Relaxed surfaces of CoCu (R-3m)

Miller indices refer to the conventional cell with roughly a = 2.5 Å, c = 12.6 Å. A slab's termination, or an adsorbate's site, needn't be the most stable one. Unless it was free, the lattice is the bulk crystal's, which may come from another functional.

A (0001) slab (4 Co and 4 Cu atoms, net moment 7.1 μB), relaxed in r2SCAN with the first 4 atoms held:
8
Lattice="2.4724 0 0 -1.2362 2.1411 0 0 0 28.9884" pbc="T T F"
Co 0 1.427 11.312
Cu 0 0 13.434
Co 1.236 0.714 15.555
Cu 0 1.427 17.676
Co 0 0 7.097
Cu 1.236 0.714 9.2
Co 0 0 19.791
Cu 1.236 0.714 21.875

A (01-12) slab (7 Co and 7 Cu atoms, net moment 12.7 μB), relaxed in r2SCAN:
14
Lattice="2.4724 0 0 0 4.4761 0 0 0 26.316" pbc="T T F"
Cu 1.236 2.234 7.027
Co 0 4.457 7.175
Cu 0 1.579 9.089
Co 1.236 3.797 9.115
Cu 1.236 0.879 11.123
Co 0 3.111 11.139
Cu 0 0.19 13.158
Co 1.236 2.428 13.158
Co 0 1.744 15.177
Cu 1.236 3.977 15.193
Co 1.236 1.059 17.201
Cu 0 3.276 17.227
Co 0 0.399 19.141
Cu 1.236 2.621 19.289

A (02-21) slab (20 Co and 20 Cu atoms, net moment 37 μB), relaxed in r2SCAN:
40
Lattice="2.4724 0 0 0 17.0295 0 0 0 24.8079" pbc="T T F"
Cu 0 6.288 7.119
Co 1.236 4.173 7.745
Co 0 12.594 7.778
Cu 0 1.997 8.103
Cu 1.236 10.457 8.103
Co 0 8.316 8.644
Co 1.236 16.885 8.744
Cu 0 14.704 9.082
Cu 1.236 6.181 9.215
Co 0 3.978 9.791
Co 1.236 12.525 9.778
Cu 1.236 1.825 10.268
Cu 0 10.339 10.257
Co 1.236 8.17 10.764
Co 0 16.664 10.793
Cu 0 5.985 11.341
Cu 1.236 14.504 11.31
Co 1.236 3.798 11.916
Co 0 12.335 11.896
Cu 0 1.626 12.41
Cu 1.236 10.159 12.398
Co 0 7.987 12.892
Co 1.236 16.48 12.912
Cu 1.236 5.8 13.467
Cu 0 14.31 13.497
Co 0 3.615 14.044
Co 1.236 12.15 14.015
Cu 0 9.96 14.54
Cu 1.236 1.446 14.551
Co 1.236 7.807 15.017
Co 0 16.29 15.03
Cu 0 5.604 15.593
Cu 1.236 14.111 15.725
Co 0 11.93 16.064
Co 1.236 3.469 16.164
Cu 0 1.328 16.705
Cu 1.236 9.788 16.705
Co 1.236 16.22 17.03
Co 0 7.612 17.063
Cu 1.236 5.497 17.689

A (10-14) slab (7 Co and 7 Cu atoms, net moment 12.8 μB), relaxed in r2SCAN:
14
Lattice="2.4724 0 0 0 5.1135 0 0 0 24.7982" pbc="T T F"
Cu 0 2.524 7.066
Co 0 0.018 7.169
Co 1.236 1.194 8.847
Cu 1.236 3.723 8.833
Co 0 2.391 10.634
Cu 0 4.942 10.615
Cu 1.236 1.029 12.399
Co 1.236 3.586 12.399
Cu 0 2.23 14.184
Co 0 4.781 14.164
Co 1.236 0.864 15.951
Cu 1.236 3.449 15.965
Co 0 2.041 17.63
Cu 0 4.648 17.732
